Relaxed structures from a DFT study of N at the asymmetric 52.2° grain boundary (3 -4 0)/(2 -11 10) (Σ75) in fcc Cu

They can include metastable forms and reference structures, such as a clean host or a free molecule. Learned potentials proposed many of the starting structures, and made any amorphous part.

A form of the boundary (Cu245N16), relaxed in r2SCAN:
261
Lattice="9.1162 0 -0.0033 2.1037 10.5187 0.0091 2.58 1.2504 31.2309" pbc="T T T"
Cu 0 0 0
Cu 10.519 7.027 0.01
Cu 6.643 0.495 0.329
Cu 7.352 3.993 0.349
Cu 8.06 7.511 0.326
Cu 4.91 4.479 0.721
Cu 5.615 7.999 0.717
Cu 4.213 0.981 0.761
Cu 1.76 1.456 1.091
Cu 2.459 4.985 1.065
Cu 3.171 8.486 1.095
Cu 8.4 1.959 1.387
Cu 9.113 5.467 1.401
Cu 9.802 8.99 1.405
Cu 5.968 2.462 1.837
Cu 6.656 5.96 1.764
Cu 7.343 9.465 1.784
Cu 3.51 2.94 2.185
Cu 4.221 6.446 2.164
Cu 4.917 9.951 2.195
Cu 1.047 3.439 2.437
Cu 1.755 6.953 2.467
Cu 2.445 10.437 2.482
Cu 6.972 0.424 2.824
Cu 8.397 7.433 2.818
Cu 7.728 3.936 2.881
Cu 5.262 4.429 3.219
Cu 4.572 0.922 3.315
Cu 5.934 7.895 3.264
Cu 2.817 4.925 3.546
Cu 2.104 1.39 3.593
Cu 3.515 8.386 3.601
Cu 8.719 1.904 3.826
Cu 9.494 5.438 3.877
Cu 10.13 8.886 3.876
Cu 6.996 5.856 4.232
Cu 7.657 9.351 4.301
Cu 6.334 2.508 4.431
Cu 3.836 2.955 4.709
Cu 5.251 9.879 4.722
Cu 1.398 3.399 4.846
Cu 4.547 6.278 4.768
Cu 2.092 6.862 4.957
Cu 2.792 10.336 4.974
Cu 7.31 0.332 5.254
Cu 8.668 7.256 5.317
Cu 8.303 4.143 5.54
Cu 6.24 7.72 5.796
Cu 4.861 0.773 5.882
Cu 2.373 1.407 6.081
Cu 9.043 1.796 6.143
N 5.093 2.661 6.099
Cu 2.928 4.876 6.107
Cu 3.814 8.345 6.055
Cu 10.488 8.847 6.282
Cu 6.335 5.317 6.507
Cu 8.034 9.16 6.752
Cu 6.803 2.756 6.856
Cu 9.889 5.867 6.963
Cu 10.291 3.525 7.28
Cu 4.356 6.398 7.427
N 9.425 7.777 7.509
Cu 4.616 3.804 7.594
Cu 3.647 10.188 7.674
N 7.027 10.53 7.718
N 1.356 1.534 7.847
Cu 7.681 6.888 7.876
Cu 8.114 4.437 8.13
N 3.964 8.362 8.052
N 9.66 10.814 8.21
Cu 2.187 7.548 8.315
Cu 8.519 2.049 8.458
Cu 2.589 5 8.619
Cu 2.854 2.464 8.772
N 6.827 10.725 8.847
Cu 5.685 7.941 8.907
Cu 5.993 5.447 9.044
N 9.743 10.163 9.156
Cu 6.385 2.997 9.304
Cu 9.113 8.332 9.448
Cu 9.566 5.932 9.558
Cu 9.903 3.544 9.824
Cu 1.203 0.993 9.868
Cu 3.621 8.992 9.93
Cu 4.264 3.967 10.143
Cu 3.924 6.464 10.078
Cu 4.597 1.503 10.285
Cu 7.025 9.478 10.421
Cu 7.381 6.974 10.47
Cu 7.771 4.515 10.666
Cu 8.133 2.055 10.892
Cu 10.61 10.053 10.905
Cu 10.947 7.502 10.978
Cu 2.196 5.035 11.172
Cu 2.544 2.529 11.305
Cu 4.947 10.522 11.43
Cu 5.33 8.019 11.481
Cu 5.661 5.506 11.606
Cu 5.998 3.014 11.75
Cu 6.361 0.539 11.874
Cu 8.808 8.531 11.937
Cu 9.171 6.051 12.061
Cu 9.884 1.055 12.333
Cu 9.55 3.571 12.279
Cu 3.207 9.052 12.409
Cu 3.582 6.566 12.571
Cu 3.924 4.066 12.722
Cu 4.267 1.545 12.817
Cu 6.728 9.574 12.916
Cu 7.066 7.056 13.033
Cu 7.416 4.568 13.17
Cu 7.765 2.074 13.328
Cu 10.217 10.087 13.385
Cu 10.574 7.588 13.489
Cu 10.936 5.103 13.668
Cu 2.169 2.59 13.8
Cu 4.613 10.606 13.906
Cu 4.97 8.111 13.982
Cu 5.32 5.605 14.138
Cu 5.662 3.104 14.26
Cu 6.018 0.603 14.374
Cu 8.473 8.613 14.458
Cu 8.825 6.117 14.584
Cu 9.173 3.62 14.749
Cu 9.525 1.116 14.833
Cu 11.975 9.136 14.926
Cu 3.214 6.641 15.067
Cu 3.562 4.137 15.226
Cu 3.916 1.635 15.329
Cu 6.372 9.649 15.416
Cu 6.721 7.149 15.547
Cu 7.067 4.649 15.684
Cu 7.416 2.149 15.815
Cu 9.872 10.163 15.902
Cu 10.226 7.661 16.004
Cu 10.574 5.157 16.163
Cu 1.814 2.662 16.305
Cu 4.264 10.682 16.397
Cu 4.616 8.178 16.482
Cu 4.964 5.682 16.647
Cu 5.667 0.677 16.847
Cu 5.315 3.185 16.772
Cu 8.127 8.694 16.971
Cu 8.468 6.194 17.092
Cu 8.818 3.687 17.248
Cu 9.176 1.192 17.324
Cu 11.62 9.209 17.431
Cu 2.852 6.695 17.563
Cu 3.214 4.21 17.741
Cu 3.572 1.711 17.846
Cu 6.023 9.724 17.903
Cu 6.373 7.23 18.061
Cu 6.722 4.742 18.197
Cu 7.061 2.225 18.314
Cu 9.521 10.253 18.413
Cu 9.864 7.732 18.508
Cu 10.207 5.233 18.66
Cu 10.581 2.746 18.821
Cu 3.905 10.743 18.898
Cu 4.239 8.228 18.951
Cu 4.617 5.747 19.17
Cu 4.98 3.267 19.293
Cu 7.427 11.259 19.357
Cu 7.79 8.784 19.481
Cu 8.128 6.292 19.624
Cu 8.458 3.78 19.75
Cu 8.842 1.276 19.8
Cu 11.244 9.269 19.925
Cu 11.592 6.763 20.058
Cu 3.178 1.745 20.326
Cu 2.841 4.296 20.253
Cu 5.656 9.743 20.338
Cu 6.017 7.284 20.565
Cu 6.764 2.321 20.81
Cu 6.408 4.824 20.761
Cu 9.192 10.295 20.945
Cu 9.525 7.831 21.088
Cu 9.864 5.334 21.153
Cu 10.168 2.806 21.301
Cu 3.885 8.254 21.407
Cu 12.585 10.805 21.362
Cu 4.222 5.866 21.673
Cu 4.676 3.466 21.782
Cu 7.404 8.801 21.927
N 4.045 1.636 22.074
Cu 7.795 6.351 22.187
Cu 8.103 3.857 22.324
N 6.961 1.073 22.383
Cu 10.934 9.334 22.459
Cu 11.199 6.798 22.612
Cu 5.27 9.749 22.773
Cu 11.601 4.251 22.915
N 4.129 0.984 23.021
Cu 5.675 7.362 23.1
N 9.824 3.437 23.178
Cu 6.107 4.91 23.354
N 12.433 10.265 23.383
N 6.762 1.268 23.513
Cu 10.142 1.611 23.556
Cu 9.172 7.995 23.637
N 4.363 4.021 23.722
Cu 9.432 5.4 23.804
Cu 3.497 8.274 23.95
Cu 3.899 5.931 24.268
Cu 6.985 9.043 24.375
Cu 5.755 2.639 24.478
Cu 7.453 6.482 24.723
Cu 3.301 2.951 24.949
Cu 10.861 6.923 25.124
N 8.695 9.138 25.131
Cu 4.746 10.002 25.088
Cu 11.416 10.392 25.149
Cu 9.974 3.454 25.175
Cu 8.927 11.026 25.348
Cu 7.549 4.078 25.434
Cu 5.486 7.655 25.69
Cu 5.12 4.542 25.914
Cu 6.478 11.466 25.977
Cu 10.996 1.462 26.257
Cu 11.697 4.937 26.274
Cu 12.39 8.399 26.385
Cu 8.537 1.919 26.509
Cu 9.241 5.52 26.462
Cu 9.953 8.843 26.522
Cu 7.454 9.29 26.8
Cu 6.131 2.447 26.93
Cu 6.792 5.942 26.999
Cu 3.658 2.913 27.354
Cu 4.295 6.36 27.354
Cu 5.07 9.894 27.405
Cu 10.274 3.412 27.629
Cu 11.684 10.408 27.638
Cu 10.971 6.873 27.685
Cu 9.217 10.877 27.915
Cu 7.854 3.903 27.967
Cu 8.527 7.369 28.012
Cu 6.06 7.862 28.349
Cu 5.392 4.365 28.413
Cu 6.816 11.374 28.406
Cu 11.343 1.361 28.749
Cu 12.033 4.845 28.763
Cu 12.741 8.36 28.793
Cu 8.871 1.847 29.036
Cu 10.279 8.859 29.045
Cu 9.567 5.353 29.067
Cu 6.445 2.334 29.446
Cu 7.821 9.337 29.393
Cu 7.132 5.839 29.466
Cu 3.987 2.808 29.826
Cu 4.676 6.331 29.83
Cu 5.388 9.839 29.844
Cu 10.617 3.312 30.135
Cu 12.029 10.342 30.139
Cu 11.33 6.813 30.165
Cu 8.174 3.799 30.513
Cu 8.879 7.32 30.51
Cu 9.576 10.817 30.47
Cu 5.728 4.287 30.905
Cu 6.437 7.805 30.882
Cu 7.146 11.303 30.902
Cu 12.385 4.771 31.218

A form of the boundary (Cu245N16), relaxed in r2SCAN:
261
Lattice="9.1162 0 -0.0082 2.1037 10.5187 0.001 2.2272 1.2356 31.2152" pbc="T T T"
Cu 0 0 0
Cu 10.513 7.018 0.009
Cu 6.645 0.491 0.306
Cu 7.358 3.999 0.344
Cu 8.055 7.505 0.319
Cu 4.91 4.484 0.716
Cu 5.61 7.994 0.734
Cu 4.214 0.984 0.755
Cu 1.766 1.467 1.107
Cu 2.456 4.983 1.064
Cu 3.164 8.479 1.102
Cu 8.403 1.964 1.381
Cu 9.113 5.467 1.42
Cu 9.801 8.978 1.395
Cu 5.965 2.466 1.783
Cu 6.655 5.959 1.769
Cu 7.342 9.459 1.774
Cu 3.515 2.95 2.206
Cu 4.209 6.437 2.167
Cu 4.917 9.955 2.207
Cu 1.047 3.441 2.452
Cu 1.741 6.94 2.483
Cu 2.457 10.439 2.48
Cu 6.985 0.413 2.784
Cu 8.391 7.424 2.822
Cu 7.733 3.942 2.87
Cu 5.271 4.43 3.216
Cu 4.572 0.934 3.286
Cu 5.929 7.881 3.266
Cu 2.126 1.404 3.635
Cu 2.787 4.918 3.556
Cu 3.512 8.377 3.603
Cu 8.747 1.887 3.83
Cu 10.135 8.901 3.866
Cu 9.458 5.419 3.95
Cu 6.363 2.433 4.266
Cu 6.983 5.843 4.262
Cu 7.646 9.371 4.272
Cu 3.92 3.034 4.728
Cu 5.249 9.881 4.719
Cu 4.493 6.258 4.77
Cu 1.346 3.386 4.872
Cu 2.053 6.883 4.97
Cu 2.816 10.335 4.97
Cu 7.286 0.352 5.239
Cu 8.644 7.324 5.293
Cu 8.131 3.976 5.521
Cu 4.901 0.762 5.807
Cu 6.19 7.705 5.775
Cu 2.8 4.891 6.119
Cu 3.792 8.358 6.053
Cu 2.5 1.553 6.21
Cu 9.058 1.71 6.168
Cu 10.448 8.885 6.292
N 4.341 2.431 6.502
Cu 6.149 5.263 6.475
Cu 6.351 2.714 6.697
Cu 7.966 9.177 6.735
Cu 9.733 5.868 6.936
Cu 10.102 3.558 7.298
Cu 4.206 6.412 7.44
N 9.291 7.781 7.45
Cu 3.445 10.219 7.626
Cu 4.412 3.884 7.714
N 6.932 10.443 7.759
N 1.116 1.56 7.858
Cu 7.521 6.889 7.85
N 3.806 8.394 8.043
Cu 7.871 4.42 8.052
Cu 11.15 7.545 8.309
N 9.468 10.829 8.251
Cu 8.24 2.075 8.383
Cu 2.383 5.027 8.643
Cu 2.678 2.465 8.772
N 6.645 10.711 8.846
Cu 5.519 7.952 8.911
Cu 5.827 5.466 9.052
N 9.576 10.146 9.175
Cu 6.176 3.003 9.28
Cu 8.946 8.311 9.425
Cu 9.349 5.908 9.529
Cu 0.996 0.999 9.841
Cu 9.695 3.524 9.799
Cu 3.443 8.997 9.915
Cu 3.75 6.462 10.08
Cu 4.074 3.972 10.191
Cu 4.423 1.489 10.294
Cu 6.847 9.464 10.445
Cu 7.205 6.973 10.466
Cu 7.581 4.497 10.643
Cu 7.936 2.038 10.859
Cu 10.435 10.03 10.912
Cu 10.763 7.477 10.96
Cu 1.995 5.02 11.166
Cu 2.349 2.517 11.291
Cu 4.753 10.516 11.418
Cu 5.144 8.01 11.48
Cu 5.488 5.501 11.612
Cu 5.818 3.002 11.744
Cu 6.182 0.523 11.873
Cu 8.631 8.515 11.933
Cu 8.98 6.034 12.049
Cu 9.694 1.041 12.318
Cu 9.356 3.551 12.262
Cu 3.024 9.031 12.403
Cu 3.397 6.546 12.566
Cu 3.735 4.052 12.724
Cu 4.079 1.533 12.81
Cu 6.54 9.562 12.918
Cu 6.885 7.047 13.032
Cu 7.233 4.554 13.161
Cu 7.583 2.057 13.311
Cu 10.036 10.069 13.385
Cu 10.39 7.57 13.479
Cu 10.746 5.084 13.658
Cu 1.979 2.573 13.789
Cu 4.425 10.59 13.896
Cu 4.786 8.093 13.979
Cu 5.136 5.588 14.135
Cu 5.479 3.088 14.251
Cu 5.833 0.588 14.368
Cu 8.29 8.599 14.455
Cu 8.641 6.101 14.576
Cu 8.986 3.604 14.738
Cu 9.34 1.099 14.826
Cu 11.792 9.117 14.921
Cu 3.028 6.623 15.061
Cu 3.376 4.119 15.221
Cu 3.73 1.618 15.318
Cu 6.185 9.632 15.415
Cu 6.536 7.131 15.542
Cu 6.883 4.631 15.675
Cu 7.234 2.131 15.802
Cu 9.689 10.145 15.898
Cu 10.043 7.644 15.996
Cu 10.391 5.14 16.156
Cu 1.627 2.646 16.295
Cu 4.079 10.664 16.391
Cu 4.433 8.159 16.479
Cu 4.778 5.662 16.641
Cu 5.129 3.164 16.762
Cu 7.586 11.175 16.849
Cu 7.94 8.675 16.966
Cu 8.283 6.175 17.082
Cu 8.633 3.67 17.238
Cu 8.994 1.173 17.321
Cu 11.44 9.19 17.428
Cu 2.673 6.679 17.559
Cu 3.029 4.193 17.738
Cu 3.383 1.694 17.832
Cu 5.836 9.706 17.906
Cu 6.186 7.209 18.056
Cu 6.534 4.715 18.185
Cu 6.879 2.201 18.299
Cu 9.34 10.23 18.407
Cu 9.684 7.711 18.493
Cu 10.022 5.217 18.651
Cu 10.394 2.731 18.814
Cu 3.725 10.722 18.899
Cu 4.063 8.211 18.955
Cu 4.439 5.729 19.168
Cu 4.788 3.248 19.284
Cu 7.237 11.24 19.344
Cu 7.601 8.761 19.473
Cu 7.931 6.262 19.605
Cu 8.275 3.753 19.737
Cu 8.666 1.246 19.799
Cu 11.07 9.246 19.926
Cu 11.424 6.743 20.051
Cu 2.984 1.733 20.305
Cu 2.656 4.286 20.256
Cu 5.483 9.725 20.357
Cu 5.838 7.266 20.573
Cu 6.572 2.298 20.772
Cu 6.214 4.79 20.751
Cu 8.996 10.274 20.923
Cu 9.345 7.791 21.026
Cu 9.669 5.301 21.137
Cu 9.976 2.766 21.302
Cu 3.724 8.239 21.418
Cu 12.423 10.764 21.376
Cu 4.07 5.855 21.688
Cu 4.473 3.452 21.792
Cu 7.243 8.76 21.937
N 3.843 1.616 22.042
Cu 7.592 6.297 22.165
Cu 7.9 3.811 22.305
N 6.774 1.052 22.371
Cu 10.741 9.298 22.445
Cu 11.036 6.736 22.574
Cu 5.179 9.688 22.834
Cu 11.385 4.218 22.9
N 3.951 0.934 22.966
N 9.613 3.369 23.174
Cu 5.548 7.343 23.165
Cu 5.898 4.874 23.367
N 12.303 10.203 23.359
N 6.487 1.32 23.457
Cu 9.007 7.879 23.503
Cu 9.974 1.544 23.591
N 4.128 3.982 23.767
Cu 9.213 5.351 23.777
Cu 3.317 8.204 23.919
Cu 3.686 5.895 24.281
Cu 5.453 2.586 24.481
Cu 7.068 9.049 24.52
Cu 7.27 6.5 24.742
N 9.078 9.331 24.715
Cu 2.971 2.877 24.925
Cu 4.361 10.053 25.048
Cu 10.919 10.21 25.007
Cu 10.619 6.872 25.098
Cu 9.627 3.404 25.164
Cu 7.229 4.058 25.442
Cu 8.518 11.001 25.409
Cu 5.288 7.786 25.696
Cu 4.775 4.439 25.924
Cu 6.133 11.411 25.978
Cu 10.603 1.428 26.247
Cu 11.366 4.88 26.247
Cu 12.073 8.377 26.345
Cu 8.925 5.505 26.447
Cu 8.17 1.882 26.498
Cu 9.499 8.729 26.489
Cu 5.773 2.392 26.945
Cu 6.436 5.919 26.955
Cu 7.056 9.33 26.951
Cu 3.961 6.344 27.266
Cu 3.284 2.861 27.35
Cu 4.672 9.876 27.386
Cu 9.907 3.386 27.614
Cu 11.293 10.359 27.581
Cu 10.632 6.844 27.66
Cu 8.847 10.829 27.931
Cu 7.49 3.882 27.951
Cu 8.148 7.333 28.001
Cu 5.686 7.821 28.347
Cu 5.028 4.339 28.395
Cu 6.434 11.35 28.433
Cu 10.962 1.324 28.737
Cu 11.678 4.823 28.734
Cu 12.372 8.322 28.765
Cu 8.502 1.808 29.01
Cu 9.21 5.326 29.05
Cu 9.903 8.813 29.011
Cu 6.077 2.304 29.443
Cu 6.764 5.804 29.447
Cu 7.454 9.297 29.434
Cu 3.618 2.785 29.822
Cu 4.306 6.296 29.797
Cu 5.016 9.799 29.836
Cu 10.255 3.284 30.115
Cu 11.653 10.295 30.11
Cu 10.963 6.78 30.153
Cu 7.809 3.769 30.483
Cu 8.509 7.279 30.501
Cu 9.205 10.779 30.462
Cu 5.363 4.258 30.898
Cu 6.061 7.764 30.873
Cu 6.774 11.272 30.911
Cu 12.022 4.745 31.2

A form of the boundary (Cu249N16), relaxed in r2SCAN:
265
Lattice="9.1162 0 -0.0064 2.1037 10.5187 -0.0042 2.3629 1.6067 31.2706" pbc="T T T"
Cu 0 0 0
Cu 1.405 7.017 0.021
Cu 6.659 0.491 0.374
Cu 7.366 3.999 0.368
Cu 8.063 7.503 0.351
Cu 4.208 0.983 0.714
Cu 4.909 4.487 0.712
Cu 5.604 7.987 0.709
Cu 1.758 1.464 1.086
Cu 2.452 4.983 1.063
Cu 3.155 8.483 1.084
Cu 8.402 1.958 1.414
Cu 9.122 5.472 1.429
Cu 9.812 8.979 1.42
Cu 5.965 2.461 1.807
Cu 6.66 5.958 1.799
Cu 7.356 9.457 1.791
Cu 3.504 2.944 2.138
Cu 4.201 6.448 2.139
Cu 4.903 9.945 2.121
Cu 1.042 3.425 2.46
Cu 1.765 6.954 2.536
Cu 2.443 10.446 2.487
Cu 8.406 7.421 2.839
Cu 6.989 0.411 2.886
Cu 7.733 3.939 2.878
Cu 4.555 0.917 3.205
Cu 5.261 4.427 3.23
Cu 5.949 7.906 3.223
Cu 2.101 1.378 3.607
Cu 2.805 4.898 3.551
Cu 3.504 8.414 3.606
Cu 8.71 1.884 3.895
Cu 9.505 5.411 3.918
Cu 10.108 8.894 3.915
Cu 6.333 2.437 4.316
Cu 7.007 5.87 4.306
Cu 7.654 9.367 4.314
Cu 4.517 6.374 4.649
Cu 5.223 9.908 4.604
Cu 3.872 2.869 4.65
Cu 1.36 3.326 4.892
Cu 2.117 6.901 5.049
Cu 2.744 10.348 4.955
Cu 8.645 7.39 5.343
Cu 7.262 0.326 5.442
Cu 8.11 3.883 5.455
Cu 4.87 0.858 5.625
Cu 6.16 7.828 5.715
Cu 5.6 4.434 5.752
Cu 3.045 4.608 6.052
Cu 2.461 1.539 6.24
Cu 3.808 8.485 6.171
Cu 9.046 1.697 6.265
N 7.959 5.686 6.299
Cu 10.416 8.849 6.338
Cu 9.796 5.8 6.773
Cu 6.56 2.459 6.882
Cu 7.967 9.243 6.914
N 2.517 6.244 6.966
N 6.135 0.602 7.186
Cu 4.524 6.286 7.227
Cu 10.166 3.528 7.364
N 5.209 10.613 7.489
N 4.757 9.546 7.629
Cu 7.452 6.945 7.667
Cu 4.537 3.767 7.81
N 0.999 1.605 7.94
Cu 7.76 4.503 7.932
Cu 4.525 1.262 8.09
Cu 11.268 10.381 8.088
Cu 2.251 7.582 8.234
Cu 8.365 2.265 8.583
Cu 2.479 5.083 8.637
N 7.301 8.521 8.73
Cu 5.41 8.037 8.838
Cu 2.691 2.586 8.928
Cu 5.855 5.54 9.114
Cu 6.64 0.638 9.195
Cu 9.098 8.622 9.181
Cu 6.221 3.071 9.37
Cu 9.377 6.07 9.424
N 10.914 8.994 9.355
Cu 9.788 3.737 9.881
Cu 1.028 1.182 9.967
Cu 3.84 6.628 10.067
Cu 3.573 9.155 10.077
Cu 4.125 4.128 10.271
Cu 6.925 9.708 10.293
Cu 4.473 1.666 10.444
Cu 7.322 7.145 10.403
Cu 7.644 4.651 10.635
Cu 7.984 2.177 10.945
Cu 10.781 7.641 10.945
Cu 10.435 10.222 10.863
Cu 2.065 5.216 11.176
Cu 2.388 2.695 11.405
Cu 4.888 10.708 11.433
Cu 5.269 8.196 11.474
Cu 5.573 5.694 11.626
Cu 6.237 0.678 11.817
Cu 5.892 3.213 11.849
Cu 8.684 8.698 11.9
Cu 9.042 6.19 12.027
Cu 9.401 3.71 12.325
Cu 9.768 1.194 12.393
Cu 3.106 9.224 12.472
Cu 3.464 6.742 12.564
Cu 3.797 4.243 12.772
Cu 4.161 1.736 12.903
Cu 6.633 9.744 12.891
Cu 6.981 7.226 13.008
Cu 7.311 4.736 13.203
Cu 7.636 2.227 13.381
Cu 10.094 10.247 13.371
Cu 10.445 7.738 13.462
Cu 10.809 5.263 13.682
Cu 2.052 2.761 13.866
Cu 4.514 10.772 13.926
Cu 4.878 8.268 13.979
Cu 5.211 5.777 14.142
Cu 5.55 3.28 14.33
Cu 5.901 0.763 14.379
Cu 8.364 8.771 14.437
Cu 8.708 6.267 14.603
Cu 9.048 3.776 14.795
Cu 9.408 1.276 14.867
Cu 11.861 9.289 14.927
Cu 3.1 6.803 15.077
Cu 3.454 4.312 15.278
Cu 3.805 1.801 15.39
Cu 6.271 9.811 15.408
Cu 6.612 7.305 15.544
Cu 6.949 4.812 15.729
Cu 7.29 2.306 15.865
Cu 9.756 10.316 15.883
Cu 10.107 7.805 15.995
Cu 10.461 5.314 16.196
Cu 1.7 2.828 16.346
Cu 4.153 10.841 16.405
Cu 4.512 8.342 16.477
Cu 4.852 5.85 16.67
Cu 5.197 3.347 16.836
Cu 8.011 8.838 16.943
Cu 7.659 11.355 16.894
Cu 8.35 6.34 17.131
Cu 9.047 1.345 17.347
Cu 8.683 3.849 17.293
Cu 11.509 9.357 17.406
Cu 2.752 6.854 17.591
Cu 3.116 4.379 17.81
Cu 3.467 1.87 17.902
Cu 5.925 9.89 17.892
Cu 6.249 7.382 18.07
Cu 6.579 4.892 18.265
Cu 6.928 2.373 18.381
Cu 9.4 10.381 18.37
Cu 9.763 7.875 18.501
Cu 10.097 5.376 18.708
Cu 10.455 2.894 18.801
Cu 4.159 8.407 18.948
Cu 3.792 10.923 18.88
Cu 4.519 5.927 19.246
Cu 4.876 3.419 19.372
Cu 7.669 8.904 19.424
Cu 7.324 11.44 19.456
Cu 7.988 6.423 19.647
Cu 8.673 1.409 19.839
Cu 8.292 3.921 19.799
Cu 11.173 9.422 19.867
Cu 11.496 6.902 20.097
Cu 2.779 4.476 20.328
Cu 5.577 9.941 20.328
Cu 3.126 1.895 20.41
Cu 5.917 7.466 20.638
Cu 9.088 10.451 20.829
Cu 6.238 4.973 20.87
Cu 6.636 2.409 20.98
Cu 9.436 7.989 21.001
Cu 9.987 2.963 21.195
Cu 9.721 5.489 21.206
Cu 12.533 10.936 21.305
Cu 3.773 8.38 21.391
Cu 4.184 6.048 21.849
N 2.647 3.123 21.918
Cu 7.34 9.047 21.903
Cu 4.463 3.495 22.091
Cu 6.921 11.479 22.078
Cu 7.705 6.577 22.158
Cu 10.869 9.531 22.345
Cu 8.151 4.08 22.435
N 6.26 3.596 22.542
Cu 11.081 7.034 22.636
Cu 5.196 9.852 22.69
Cu 11.31 4.535 23.039
Cu 2.293 1.736 23.184
Cu 9.036 10.856 23.183
Cu 5.801 7.614 23.341
N 12.562 10.513 23.333
Cu 9.024 8.35 23.463
N 8.804 2.572 23.644
Cu 6.108 5.172 23.606
N 8.352 1.504 23.784
Cu 3.395 8.59 23.909
Cu 9.037 5.831 24.045
N 7.426 11.515 24.087
N 11.043 5.873 24.307
Cu 5.594 2.874 24.359
Cu 7.001 9.658 24.391
Cu 3.765 6.317 24.5
Cu 3.145 3.268 24.935
N 5.602 6.431 24.974
Cu 4.515 10.42 25.007
Cu 11.1 10.578 25.032
Cu 9.753 3.632 25.101
Cu 10.516 7.509 25.221
Cu 7.961 7.683 25.521
Cu 7.401 4.289 25.558
Cu 8.691 11.259 25.647
Cu 5.451 8.235 25.818
Cu 6.299 11.792 25.831
Cu 4.916 4.728 25.93
Cu 11.444 5.216 26.223
Cu 10.816 1.769 26.317
Cu 12.201 8.792 26.38
Cu 9.044 5.743 26.623
Cu 9.689 9.249 26.622
Cu 8.338 2.209 26.669
Cu 5.907 2.751 26.959
Cu 6.554 6.247 26.967
Cu 7.228 9.68 26.957
Cu 3.453 3.223 27.358
Cu 4.055 6.706 27.355
Cu 4.851 10.234 27.378
Cu 10.057 3.704 27.667
Cu 10.756 7.22 27.722
Cu 11.46 10.739 27.665
Cu 7.612 4.212 28.049
Cu 8.3 7.69 28.043
Cu 9.006 11.2 28.067
Cu 5.155 4.696 28.434
Cu 5.827 8.178 28.395
Cu 6.572 11.707 28.387
Cu 11.796 5.163 28.737
Cu 11.117 1.672 28.786
Cu 12.519 8.692 28.813
Cu 9.36 5.67 29.134
Cu 10.057 9.173 29.135
Cu 8.658 2.172 29.151
Cu 6.205 2.66 29.482
Cu 6.901 6.16 29.474
Cu 7.596 9.656 29.466
Cu 4.439 6.646 29.843
Cu 3.749 3.139 29.853
Cu 5.159 10.159 29.859
Cu 10.405 3.635 30.189
Cu 11.109 7.134 30.21
Cu 11.803 10.653 30.187
Cu 7.957 4.13 30.564
Cu 8.652 7.63 30.56
Cu 9.352 11.134 30.559
Cu 5.498 4.615 30.922
Cu 6.195 8.118 30.905
Cu 6.902 11.626 30.899
Cu 12.156 5.1 31.251
